Relaxed structures: P-4m2 Ga2AsP(100) [zincblende (110)] on P63mc AlN(11-20)

4 cells of Ga2AsP(100) on 3 of AlN(11-20), with [001] along [1-100]; the film is strained by −3.4% and −4.7% in the plane and +2.4% along its normal. The learned potential PET-MAD placed the film on the substrate, for up to three pairs of terminations. DFT then relaxed up to 6 Å on each side of the interface, with the rest of the substrate held and the rest of the film rigid, and the same atoms of each slab alone.

The interface (72 Al, 24 As, 48 Ga, 72 N and 24 P atoms), relaxed in r2SCAN+rVV10:
240
Lattice="0 5.3721 0 -14.9154 0 0 0 0 56" pbc="T T F"
N -11.808 0.896 7.416
N -6.837 0.896 7.416
N -1.865 0.896 7.416
N -14.293 4.478 7.417
N -9.321 4.478 7.417
N -4.349 4.478 7.417
Al -10.046 0.734 7.587
Al -5.074 0.734 7.587
Al -0.102 0.734 7.587
Al -12.53 4.64 7.584
Al -7.559 4.64 7.584
Al -2.587 4.64 7.584
N -14.324 1.79 8.937
Al -12.428 1.804 8.899
N -9.353 1.79 8.937
Al -7.456 1.804 8.899
N -4.381 1.79 8.937
Al -2.484 1.804 8.899
N -11.838 3.582 8.935
Al -9.943 3.568 8.898
N -6.867 3.582 8.935
Al -4.971 3.568 8.898
N -1.895 3.582 8.935
Al 0.001 3.568 8.898
N -11.853 0.905 10.492
Al -9.953 0.891 10.511
N -6.881 0.905 10.492
Al -4.981 0.891 10.511
N -1.909 0.905 10.492
Al -0.009 0.891 10.511
N -14.338 4.468 10.492
Al -12.438 4.482 10.51
N -9.366 4.468 10.492
Al -7.466 4.482 10.51
N -4.395 4.468 10.492
Al -2.494 4.482 10.51
N -14.333 1.79 12.044
Al -12.438 1.794 12.046
N -9.361 1.79 12.044
Al -7.466 1.794 12.046
N -4.39 1.79 12.044
Al -2.494 1.794 12.046
N -11.848 3.582 12.044
Al -9.952 3.579 12.046
N -6.876 3.582 12.044
Al -4.98 3.579 12.046
N -1.904 3.582 12.044
Al -0.009 3.579 12.046
N -11.849 0.895 13.593
Al -9.952 0.895 13.593
N -6.878 0.895 13.593
Al -4.98 0.895 13.593
N -1.906 0.895 13.593
Al -0.008 0.895 13.593
N -14.335 4.477 13.593
Al -12.438 4.477 13.593
N -9.364 4.477 13.593
Al -7.466 4.477 13.593
N -4.392 4.477 13.593
Al -2.494 4.477 13.593
N -14.335 1.791 15.144
Al -12.438 1.791 15.144
N -9.364 1.791 15.144
Al -7.466 1.791 15.144
N -4.392 1.791 15.144
Al -2.494 1.791 15.144
N -11.849 3.581 15.144
Al -9.952 3.581 15.144
N -6.878 3.581 15.144
Al -4.98 3.581 15.144
N -1.906 3.581 15.144
Al -0.008 3.581 15.144
N -11.849 0.895 16.695
Al -9.952 0.895 16.695
N -6.878 0.895 16.695
Al -4.98 0.895 16.695
N -1.906 0.895 16.695
Al -0.008 0.895 16.695
N -14.335 4.477 16.695
Al -12.438 4.477 16.695
N -9.364 4.477 16.695
Al -7.466 4.477 16.695
N -4.392 4.477 16.695
Al -2.494 4.477 16.695
N -14.335 1.791 18.245
Al -12.438 1.791 18.245
N -9.364 1.791 18.245
Al -7.466 1.791 18.245
N -4.392 1.791 18.245
Al -2.494 1.791 18.245
N -11.849 3.581 18.245
Al -9.952 3.581 18.245
N -6.878 3.581 18.245
Al -4.98 3.581 18.245
N -1.906 3.581 18.245
Al -0.008 3.581 18.245
N -11.856 0.891 19.79
Al -9.952 0.891 19.779
N -6.869 0.909 19.832
Al -4.985 0.899 19.815
N -1.911 0.902 19.802
Al -0.004 0.891 19.789
N -14.337 4.477 19.781
Al -12.432 4.475 19.791
N -9.356 4.479 19.778
Al -7.468 4.48 19.823
N -4.395 4.473 19.815
Al -2.497 4.484 19.786
N -14.339 1.787 21.343
Al -12.433 1.79 21.344
N -9.365 1.798 21.281
Al -2.484 1.813 21.345
N -11.849 3.575 21.327
Al -9.941 3.586 21.338
N -1.906 3.597 21.334
Al -0.009 3.568 21.309
Al -7.483 1.8 21.405
N -4.383 1.779 21.41
N -6.871 3.605 21.421
Al -4.988 3.574 21.359
N -14.36 4.454 22.837
N -9.373 4.544 22.84
Al -14.894 0.861 22.872
N -11.909 0.874 22.893
Al -9.99 0.933 22.859
N -1.876 0.946 22.9
N -4.322 4.449 22.932
Al -12.463 4.458 22.875
Al -2.428 4.53 22.873
N -6.828 0.929 23.016
Al -4.963 0.853 22.953
Al -7.5 4.521 22.998
N -9.393 1.966 24.175
N -11.984 3.543 24.403
Al -4.909 3.472 24.376
Al -14.824 3.597 24.438
Al -10.083 3.6 24.366
N -1.826 3.683 24.414
N -14.386 1.683 24.521
Al -12.385 1.756 24.493
Al -7.643 1.913 24.476
Al -2.295 1.901 24.458
N -6.721 3.593 24.543
N -4.202 1.721 24.607
P -0.552 1.182 25.897
P -4.248 0.517 25.975
Ga -13.134 4.386 26.017
Ga -2.058 4.699 26.057
Ga -6.462 4.561 26.265
Ga -9.7 4.939 26.291
P -11.697 0.763 26.482
P -7.833 0.899 26.576
Ga -4.097 1.823 28.129
As -2.236 3.378 28.111
Ga -0.284 1.979 28.185
As -5.874 3.391 28.272
As -13.392 3.461 28.286
As -9.713 3.48 28.3
Ga -11.571 1.983 28.428
Ga -7.833 2.07 28.533
P -4.045 0.734 30.234
P -0.394 0.73 30.225
Ga -2.223 4.682 30.226
Ga -9.704 4.718 30.308
Ga -13.437 4.754 30.294
Ga -5.902 4.755 30.289
P -11.553 0.705 30.362
P -7.809 0.679 30.369
Ga -11.543 1.956 32.296
Ga -7.814 1.956 32.296
Ga -4.085 1.956 32.296
Ga -0.357 1.956 32.296
As -13.408 3.407 32.296
As -9.679 3.407 32.296
As -5.95 3.407 32.296
As -2.221 3.407 32.296
P -11.543 0.721 34.299
P -7.814 0.721 34.299
P -4.085 0.721 34.299
P -0.356 0.721 34.299
Ga -13.407 4.739 34.299
Ga -9.678 4.739 34.299
Ga -5.949 4.739 34.299
Ga -2.22 4.739 34.299
Ga -11.543 1.956 36.302
Ga -7.814 1.956 36.302
Ga -4.085 1.956 36.302
Ga -0.357 1.956 36.302
As -13.408 3.407 36.302
As -9.679 3.407 36.302
As -5.95 3.407 36.302
As -2.221 3.407 36.302
P -11.543 0.721 38.306
P -7.814 0.721 38.306
P -4.085 0.721 38.306
P -0.356 0.721 38.306
Ga -13.407 4.739 38.306
Ga -9.678 4.739 38.306
Ga -5.949 4.739 38.306
Ga -2.22 4.739 38.306
Ga -11.543 1.956 40.309
Ga -7.814 1.956 40.309
Ga -4.085 1.956 40.309
Ga -0.357 1.956 40.309
As -13.408 3.407 40.309
As -9.679 3.407 40.309
As -5.95 3.407 40.309
As -2.221 3.407 40.309
P -11.543 0.721 42.313
P -7.814 0.721 42.313
P -4.085 0.721 42.313
P -0.356 0.721 42.313
Ga -13.407 4.739 42.312
Ga -9.678 4.739 42.312
Ga -5.949 4.739 42.312
Ga -2.22 4.739 42.312
Ga -11.541 1.985 44.277
Ga -7.812 1.985 44.277
Ga -4.084 1.985 44.277
Ga -0.355 1.985 44.277
As -13.405 3.449 44.355
As -9.677 3.449 44.355
As -5.948 3.449 44.355
As -2.219 3.449 44.355
P -11.538 0.734 46.263
P -7.809 0.734 46.263
P -4.08 0.734 46.263
P -0.352 0.734 46.263
Ga -13.401 4.737 46.451
Ga -9.672 4.737 46.451
Ga -5.944 4.737 46.451
Ga -2.215 4.737 46.451
Ga -11.546 2.401 47.864
Ga -7.817 2.401 47.864
Ga -4.088 2.401 47.864
Ga -0.359 2.401 47.864
As -13.409 3.618 48.644
As -9.68 3.618 48.644
As -5.952 3.618 48.644
As -2.223 3.618 48.644

The strained slab of P-4m2 Ga2AsP(100) [zincblende (110)] alone (24 As, 48 Ga and 24 P atoms), relaxed in r2SCAN+rVV10:
96
Lattice="0 5.3721 0 -14.9154 0 0 0 0 35.84" pbc="T T F"
P -11.555 0.914 6.628
P -7.826 0.914 6.628
P -4.097 0.914 6.628
P -0.369 0.914 6.628
Ga -13.419 5.105 7.207
Ga -9.691 5.105 7.207
Ga -5.962 5.105 7.207
Ga -2.233 5.105 7.207
Ga -11.554 1.918 8.779
Ga -7.825 1.918 8.779
Ga -4.096 1.918 8.779
Ga -0.367 1.918 8.779
As -13.419 3.389 8.857
As -9.689 3.389 8.857
As -5.961 3.389 8.857
As -2.232 3.389 8.857
P -11.555 0.724 10.835
P -7.826 0.724 10.835
P -4.097 0.724 10.835
P -0.368 0.724 10.835
Ga -13.419 4.732 10.864
Ga -9.69 4.732 10.864
Ga -5.961 4.732 10.864
Ga -2.232 4.732 10.864
Ga -11.555 1.943 12.853
Ga -7.826 1.943 12.853
Ga -4.098 1.943 12.853
Ga -0.369 1.943 12.853
As -13.42 3.393 12.853
As -9.691 3.393 12.853
As -5.962 3.393 12.853
As -2.233 3.393 12.853
P -11.555 0.708 14.857
P -7.826 0.708 14.857
P -4.097 0.708 14.857
P -0.368 0.708 14.857
Ga -13.419 4.726 14.856
Ga -9.69 4.726 14.856
Ga -5.961 4.726 14.856
Ga -2.232 4.726 14.856
Ga -11.555 1.943 16.86
Ga -7.826 1.943 16.86
Ga -4.098 1.943 16.86
Ga -0.369 1.943 16.86
As -13.42 3.393 16.86
As -9.691 3.393 16.86
As -5.962 3.393 16.86
As -2.233 3.393 16.86
P -11.555 0.708 18.863
P -7.826 0.708 18.863
P -4.097 0.708 18.863
P -0.368 0.708 18.863
Ga -13.419 4.726 18.863
Ga -9.69 4.726 18.863
Ga -5.961 4.726 18.863
Ga -2.232 4.726 18.863
Ga -11.555 1.943 20.866
Ga -7.826 1.943 20.866
Ga -4.098 1.943 20.866
Ga -0.369 1.943 20.866
As -13.42 3.393 20.866
As -9.691 3.393 20.866
As -5.962 3.393 20.866
As -2.233 3.393 20.866
P -11.555 0.708 22.87
P -7.826 0.708 22.87
P -4.097 0.708 22.87
P -0.368 0.708 22.87
Ga -13.419 4.726 22.87
Ga -9.69 4.726 22.87
Ga -5.961 4.726 22.87
Ga -2.232 4.726 22.87
Ga -11.553 1.972 24.834
Ga -7.824 1.972 24.834
Ga -4.096 1.972 24.834
Ga -0.367 1.972 24.834
As -13.417 3.436 24.912
As -9.689 3.436 24.912
As -5.96 3.436 24.912
As -2.231 3.436 24.912
P -11.55 0.721 26.82
P -7.821 0.721 26.82
P -4.093 0.721 26.82
P -0.364 0.721 26.82
Ga -13.413 4.723 27.008
Ga -9.684 4.723 27.008
Ga -5.956 4.723 27.008
Ga -2.227 4.723 27.008
Ga -11.558 2.388 28.422
Ga -7.829 2.388 28.422
Ga -4.1 2.388 28.422
Ga -0.371 2.388 28.422
As -13.421 3.604 29.201
As -9.692 3.604 29.201
As -5.964 3.604 29.201
As -2.235 3.604 29.201

The interface (72 Al, 24 As, 48 Ga, 72 N and 24 P atoms), relaxed in r2SCAN+rVV10:
240
Lattice="0 5.3721 0 -14.9154 0 0 0 0 56" pbc="T T F"
N -11.808 0.896 7.424
N -6.837 0.896 7.424
N -1.865 0.896 7.424
N -14.293 4.478 7.425
N -9.321 4.478 7.425
N -4.349 4.478 7.425
Al -10.046 0.734 7.595
Al -5.074 0.734 7.595
Al -0.102 0.734 7.595
Al -12.53 4.64 7.592
Al -7.559 4.64 7.592
Al -2.587 4.64 7.592
N -14.324 1.79 8.945
Al -12.428 1.804 8.907
N -9.353 1.79 8.945
Al -7.456 1.804 8.907
N -4.381 1.79 8.945
Al -2.484 1.804 8.907
N -11.838 3.582 8.943
Al -9.943 3.568 8.906
N -6.867 3.582 8.943
Al -4.971 3.568 8.906
N -1.895 3.582 8.943
Al 0.001 3.568 8.906
N -11.853 0.905 10.5
Al -9.953 0.891 10.519
N -6.881 0.905 10.5
Al -4.981 0.891 10.519
N -1.909 0.905 10.5
Al -0.009 0.891 10.519
N -14.338 4.468 10.5
Al -12.438 4.482 10.518
N -9.366 4.468 10.5
Al -7.466 4.482 10.518
N -4.395 4.468 10.5
Al -2.494 4.482 10.518
N -14.333 1.79 12.053
Al -12.438 1.794 12.055
N -9.361 1.79 12.053
Al -7.466 1.794 12.055
N -4.39 1.79 12.053
Al -2.494 1.794 12.055
N -11.848 3.582 12.052
Al -9.952 3.579 12.054
N -6.876 3.582 12.052
Al -4.98 3.579 12.054
N -1.904 3.582 12.052
Al -0.009 3.579 12.054
N -11.849 0.895 13.601
Al -9.952 0.895 13.601
N -6.878 0.895 13.601
Al -4.98 0.895 13.601
N -1.906 0.895 13.601
Al -0.008 0.895 13.601
N -14.335 4.477 13.601
Al -12.438 4.477 13.601
N -9.364 4.477 13.601
Al -7.466 4.477 13.601
N -4.392 4.477 13.601
Al -2.494 4.477 13.601
N -14.335 1.791 15.152
Al -12.438 1.791 15.152
N -9.364 1.791 15.152
Al -7.466 1.791 15.152
N -4.392 1.791 15.152
Al -2.494 1.791 15.152
N -11.849 3.581 15.152
Al -9.952 3.581 15.152
N -6.878 3.581 15.152
Al -4.98 3.581 15.152
N -1.906 3.581 15.152
Al -0.008 3.581 15.152
N -11.849 0.895 16.703
Al -9.952 0.895 16.703
N -6.878 0.895 16.703
Al -4.98 0.895 16.703
N -1.906 0.895 16.703
Al -0.008 0.895 16.703
N -14.335 4.477 16.703
Al -12.438 4.477 16.703
N -9.364 4.477 16.703
Al -7.466 4.477 16.703
N -4.392 4.477 16.703
Al -2.494 4.477 16.703
N -14.335 1.791 18.253
Al -12.438 1.791 18.253
N -9.364 1.791 18.253
Al -7.466 1.791 18.253
N -4.392 1.791 18.253
Al -2.494 1.791 18.253
N -11.849 3.581 18.253
Al -9.952 3.581 18.253
N -6.878 3.581 18.253
Al -4.98 3.581 18.253
N -1.906 3.581 18.253
Al -0.008 3.581 18.253
N -11.839 0.907 19.836
Al -9.955 0.898 19.822
N -6.884 0.9 19.809
Al -4.977 0.89 19.793
N -1.911 0.891 19.791
Al -0.008 0.89 19.785
N -14.327 4.477 19.794
Al -12.439 4.479 19.835
N -9.366 4.471 19.825
Al -7.468 4.481 19.799
N -4.395 4.476 19.79
Al -2.488 4.477 19.798
N -14.333 1.798 21.285
N -4.396 1.787 21.339
Al -2.491 1.794 21.338
Al -4.981 3.567 21.32
N -1.904 3.577 21.332
Al -12.454 1.796 21.407
N -9.355 1.779 21.414
Al -7.457 1.808 21.351
Al -14.911 3.585 21.36
N -11.844 3.603 21.439
Al -9.958 3.574 21.37
N -6.879 3.595 21.354
N -4.415 4.455 22.849
N -6.845 0.937 22.904
Al -4.948 0.861 22.87
N -1.959 0.875 22.874
Al -0.05 0.931 22.857
N -9.294 4.45 22.949
N -14.348 4.544 22.88
Al -7.397 4.524 22.902
Al -2.515 4.463 22.882
N -11.799 0.923 23.014
Al -9.931 0.857 22.963
Al -12.476 4.52 23.017
N -14.37 1.969 24.164
Al -7.286 1.894 24.444
Al -9.899 3.464 24.377
Al -4.856 3.571 24.433
N -2.047 3.558 24.408
Al -0.157 3.591 24.4
N -4.406 1.701 24.469
Al -2.45 1.776 24.451
Al -12.622 1.906 24.45
N -6.783 3.673 24.453
N -9.176 1.739 24.571
N -11.706 3.583 24.579
As -5.544 1.171 26.027
As -9.24 0.47 26.113
Ga -3.305 4.367 26.153
Ga -7.019 4.584 26.156
Ga -11.48 4.474 26.352
As -1.758 0.77 26.518
Ga -14.71 4.731 26.479
As -12.878 0.897 26.614
Ga -9.087 1.957 28.238
P -7.215 3.377 28.221
Ga -5.258 2.102 28.332
P -10.885 3.399 28.358
P -3.47 3.492 28.408
Ga -1.649 2.099 28.468
P -14.695 3.476 28.487
Ga -12.82 2.146 28.592
As -9.042 0.745 30.337
As -5.378 0.734 30.34
Ga -7.217 4.598 30.334
As -1.633 0.746 30.438
Ga -14.705 4.658 30.448
Ga -10.9 4.657 30.388
Ga -3.493 4.668 30.415
As -12.798 0.693 30.464
Ga -12.804 2.061 32.404
Ga -9.075 2.061 32.404
Ga -5.346 2.061 32.404
Ga -1.618 2.061 32.404
P -14.669 3.415 32.405
P -10.94 3.415 32.405
P -7.211 3.415 32.405
P -3.482 3.415 32.405
As -12.805 0.728 34.408
As -9.076 0.728 34.408
As -5.347 0.728 34.408
As -1.619 0.728 34.408
Ga -14.669 4.65 34.408
Ga -10.941 4.65 34.408
Ga -7.212 4.65 34.408
Ga -3.483 4.65 34.408
Ga -12.804 2.061 36.411
Ga -9.075 2.061 36.411
Ga -5.346 2.061 36.411
Ga -1.618 2.061 36.411
P -14.669 3.415 36.412
P -10.94 3.415 36.412
P -7.211 3.415 36.412
P -3.482 3.415 36.412
As -12.805 0.728 38.415
As -9.076 0.728 38.415
As -5.347 0.728 38.415
As -1.619 0.728 38.415
Ga -14.669 4.65 38.415
Ga -10.941 4.65 38.415
Ga -7.212 4.65 38.415
Ga -3.483 4.65 38.415
Ga -12.804 2.061 40.418
Ga -9.075 2.061 40.418
Ga -5.346 2.061 40.418
Ga -1.618 2.061 40.418
P -14.669 3.415 40.418
P -10.94 3.415 40.418
P -7.211 3.415 40.418
P -3.482 3.415 40.418
As -12.805 0.728 42.422
As -9.076 0.728 42.422
As -5.347 0.728 42.422
As -1.619 0.728 42.422
Ga -14.669 4.65 42.422
Ga -10.941 4.65 42.422
Ga -7.212 4.65 42.422
Ga -3.483 4.65 42.422
Ga -12.802 2.071 44.407
Ga -9.074 2.071 44.407
Ga -5.345 2.071 44.407
Ga -1.616 2.071 44.407
P -14.668 3.431 44.433
P -10.939 3.431 44.433
P -7.21 3.431 44.433
P -3.481 3.431 44.433
As -12.801 0.728 46.41
As -9.072 0.728 46.41
As -5.343 0.728 46.41
As -1.614 0.728 46.41
Ga -14.664 4.636 46.488
Ga -10.936 4.636 46.488
Ga -7.207 4.636 46.488
Ga -3.478 4.636 46.488
Ga -12.806 2.44 48.063
Ga -9.077 2.44 48.063
Ga -5.348 2.44 48.063
Ga -1.619 2.44 48.063
P -14.669 3.617 48.635
P -10.94 3.617 48.635
P -7.212 3.617 48.635
P -3.483 3.617 48.635

The strained slab of P-4m2 Ga2AsP(100) [zincblende (110)] alone (24 As, 48 Ga and 24 P atoms), relaxed in r2SCAN+rVV10:
96
Lattice="0 5.3721 0 -14.9154 0 0 0 0 35.84" pbc="T T F"
As -12.806 0.925 6.633
As -9.077 0.926 6.632
As -5.349 0.926 6.632
As -1.621 0.925 6.633
Ga -14.671 5.084 7.421
Ga -10.942 5.084 7.421
Ga -7.213 5.084 7.421
Ga -3.485 5.084 7.421
Ga -12.805 2.043 8.832
Ga -9.076 2.043 8.831
Ga -5.347 2.043 8.831
Ga -1.618 2.043 8.832
P -14.669 3.415 9.016
P -10.94 3.415 9.016
P -7.211 3.415 9.016
P -3.483 3.415 9.016
As -12.805 0.762 10.923
As -9.076 0.762 10.923
As -5.347 0.762 10.923
As -1.618 0.762 10.923
Ga -14.669 4.667 11.007
Ga -10.941 4.667 11.007
Ga -7.212 4.667 11.007
Ga -3.483 4.667 11.007
Ga -12.805 2.054 12.971
Ga -9.077 2.054 12.971
Ga -5.348 2.054 12.971
Ga -1.619 2.054 12.971
P -14.67 3.408 12.971
P -10.941 3.408 12.971
P -7.212 3.408 12.971
P -3.484 3.408 12.971
As -12.806 0.722 14.974
As -9.078 0.722 14.974
As -5.349 0.722 14.974
As -1.62 0.722 14.974
Ga -14.671 4.643 14.974
Ga -10.942 4.643 14.974
Ga -7.213 4.643 14.974
Ga -3.484 4.643 14.974
Ga -12.805 2.054 16.978
Ga -9.077 2.054 16.978
Ga -5.348 2.054 16.978
Ga -1.619 2.054 16.978
P -14.67 3.408 16.978
P -10.941 3.408 16.978
P -7.212 3.408 16.978
P -3.484 3.408 16.978
As -12.806 0.722 18.981
As -9.078 0.722 18.981
As -5.349 0.722 18.981
As -1.62 0.722 18.981
Ga -14.671 4.643 18.981
Ga -10.942 4.643 18.981
Ga -7.213 4.643 18.981
Ga -3.484 4.643 18.981
Ga -12.805 2.054 20.984
Ga -9.077 2.054 20.984
Ga -5.348 2.054 20.984
Ga -1.619 2.054 20.984
P -14.67 3.408 20.985
P -10.941 3.408 20.985
P -7.212 3.408 20.985
P -3.484 3.408 20.985
As -12.806 0.722 22.988
As -9.078 0.722 22.988
As -5.349 0.722 22.988
As -1.62 0.722 22.988
Ga -14.671 4.643 22.988
Ga -10.942 4.643 22.988
Ga -7.213 4.643 22.988
Ga -3.484 4.643 22.988
Ga -12.804 2.064 24.973
Ga -9.075 2.064 24.973
Ga -5.346 2.064 24.973
Ga -1.617 2.064 24.973
P -14.669 3.425 24.999
P -10.94 3.425 24.999
P -7.211 3.425 24.999
P -3.482 3.425 24.999
As -12.802 0.722 26.977
As -9.073 0.722 26.977
As -5.344 0.722 26.977
As -1.615 0.722 26.977
Ga -14.666 4.63 27.054
Ga -10.937 4.63 27.054
Ga -7.208 4.63 27.054
Ga -3.479 4.63 27.054
Ga -12.807 2.433 28.629
Ga -9.078 2.433 28.629
Ga -5.349 2.433 28.629
Ga -1.621 2.433 28.629
P -14.671 3.61 29.201
P -10.942 3.61 29.201
P -7.213 3.61 29.201
P -3.484 3.61 29.201
